Relaxed surfaces of Sc5Se4S (I4/m)

Miller indices refer to the conventional cell with roughly a = 8.6 Å, c = 5.4 Å. A slab's termination, or an adsorbate's site, needn't be the most stable one. Unless it was free, the lattice is the bulk crystal's, which may come from another functional.

A (310) slab (4 S, 20 Sc and 16 Se atoms), relaxed in r2SCAN+rVV10:
40
Lattice="5.38 0 0 2.69 13.5215 0 0 0 23.4571" pbc="T T F"
Se 5.38 0.044 7.322
Se 2.69 2.729 7.329
Se 2.69 8.131 7.425
Se 5.38 10.778 7.373
S 5.38 5.392 7.513
Sc 5.38 2.794 7.857
Sc 2.69 5.438 7.889
Sc 5.38 7.962 7.897
Sc 2.69 10.879 7.876
Sc 5.38 13.517 7.916
Sc 2.69 2.578 10.084
Sc 5.38 5.438 10.106
Sc 5.38 10.997 10.112
Sc 2.69 13.519 10.087
Sc 2.69 8.062 10.208
S 2.69 0.026 10.457
Se 5.38 2.709 10.494
Se 2.69 5.346 10.519
Se 5.38 8.174 10.526
Se 2.69 10.807 10.509
Se 2.69 2.766 12.938
Se 5.38 10.827 12.948
Se 2.69 13.461 12.931
Se 5.38 5.404 12.963
S 2.69 8.087 13.001
Sc 2.69 0.051 13.249
Sc 2.69 10.638 13.345
Sc 5.38 2.675 13.351
Sc 2.69 5.535 13.373
Sc 5.38 8.115 13.37
Sc 2.69 8.118 15.541
Sc 5.38 0.151 15.56
Sc 2.69 2.675 15.568
Sc 5.38 5.319 15.6
Sc 5.38 10.756 15.581
S 5.38 2.72 15.944
Se 5.38 13.503 16.033
Se 2.69 5.384 16.129
Se 5.38 8.069 16.135
Se 2.69 10.857 16.084

A (110) slab (3 S, 15 Sc and 12 Se atoms), relaxed in r2SCAN+rVV10:
30
Lattice="5.38 0 0 2.69 6.047 0 0 0 31.7914" pbc="T T F"
Se 5.38 1.319 7.309
Sc 2.69 1.27 7.776
Se 2.69 3.731 8.51
Sc 5.38 3.637 8.845
Sc 5.38 0.048 9.772
S 5.38 6.006 9.835
Sc 2.69 2.258 10.887
Se 5.38 2.382 11.167
Sc 5.38 4.958 12.076
Se 2.69 4.803 12.223
Se 2.69 1.274 13.482
Sc 5.38 1.089 13.682
Se 5.38 3.646 14.635
Sc 2.69 3.823 14.787
S 0 0 15.896
Sc 2.69 0 15.896
Sc 5.38 2.224 17.004
Se 2.69 2.401 17.156
Sc 2.69 4.958 18.11
Se 5.38 4.773 18.309
Se 5.38 1.244 19.568
Sc 2.69 1.089 19.715
Se 2.69 3.665 20.624
Sc 5.38 3.789 20.904
S 2.69 0.041 21.956
Sc 2.69 5.999 22.019
Sc 2.69 2.41 22.947
Se 5.38 2.316 23.281
Sc 5.38 4.777 24.016
Se 2.69 4.728 24.482

A (100) slab (6 S, 30 Sc and 24 Se atoms), relaxed in r2SCAN+rVV10:
60
Lattice="5.38 0 0 0 17.1035 0 0 0 27.7276" pbc="T T F"
S 2.69 16.834 7.442
Sc 0 16.728 7.766
Se 0 14.206 8.039
Se 0 5.933 8.118
Sc 2.69 5.752 8.595
Sc 2.69 14.509 8.578
Se 2.69 11.82 8.871
Se 2.69 3.227 8.989
Sc 0 3.549 9.405
Sc 0 11.989 9.465
Se 0 9.308 9.834
Sc 2.69 0.675 9.85
Se 0 0.834 10.04
Sc 2.69 9.557 10.217
Sc 0 15.168 10.677
Sc 0 6.629 10.794
Se 2.69 6.929 10.913
Se 2.69 15.383 11.061
Sc 2.69 12.74 11.53
Sc 2.69 4.307 11.613
S 0 4.276 11.732
S 0 12.846 11.805
Sc 0 10.329 12.381
Se 2.69 1.706 12.549
Sc 0 1.876 12.506
Se 2.69 10.312 12.711
Se 0 7.75 13.42
Se 0 16.306 13.41
Sc 2.69 7.694 13.485
Sc 2.69 16.27 13.675
Sc 0 5.11 14.052
Sc 0 13.686 14.242
Se 2.69 5.073 14.318
Se 2.69 13.629 14.308
Se 0 11.068 15.017
Sc 2.69 2.4 15.222
Se 0 2.57 15.178
Sc 2.69 11.051 15.347
S 2.69 8.534 15.923
S 2.69 -0.001 15.996
Sc 0 17.072 16.115
Sc 0 8.64 16.198
Se 0 5.997 16.667
Se 0 14.45 16.815
Sc 2.69 14.75 16.934
Sc 2.69 6.212 17.05
Sc 0 11.822 17.51
Se 2.69 3.441 17.687
Sc 0 3.601 17.877
Se 2.69 12.072 17.894
Sc 2.69 0.727 18.323
Sc 2.69 9.39 18.262
Se 0 1.049 18.738
Se 0 9.56 18.857
Sc 0 6.87 19.15
Sc 0 15.628 19.133
Se 2.69 15.446 19.61
Se 2.69 7.173 19.688
Sc 2.69 4.651 19.961
S 0 4.545 20.286

A (130) slab (4 S, 20 Sc and 16 Se atoms), relaxed in r2SCAN+rVV10 with the first 17 atoms held:
40
Lattice="5.38 0 0 2.69 13.5215 0 0 0 26.7987" pbc="T T F"
Se 5.38 5.905 11.236
Sc 2.69 6.141 11.165
Sc 2.69 9.62 11.63
Se 5.38 9.691 11.866
Sc 0 0 12.362
S 2.69 0 12.362
Se 2.69 3.831 12.859
Sc 5.38 3.901 13.094
Se 2.69 7.617 13.489
Sc 5.38 7.381 13.559
Se 2.69 11.314 13.94
Sc 5.38 11.549 13.869
Sc 2.69 1.507 14.335
Se 5.38 1.578 14.57
Sc 2.69 5.409 15.067
S 5.38 5.409 15.067
Se 5.38 9.239 15.563
Se 5.38 6.409 7.363
Sc 2.69 6.455 7.881
Se 5.38 10.417 7.977
Sc 2.69 10.154 8.372
Se 2.69 4.108 9.022
Sc 5.38 4.397 9.193
Sc 5.38 8.148 9.529
S 2.69 8.106 9.679
Se 2.69 12.018 10.139
Sc 5.38 11.867 10.385
Se 5.38 2.143 10.684
Sc 2.69 2.089 10.935
Sc 2.69 9.267 15.839
Sc 2.69 12.771 16.073
Se 5.38 13.05 16.258
Sc 5.38 3.398 16.402
Se 2.69 3.192 16.703
Sc 5.38 7.12 17.073
Se 2.69 6.862 17.31
Sc 5.38 10.721 17.649
S 2.69 10.999 17.832
Sc 2.69 8.829 18.963
Se 5.38 8.673 19.453
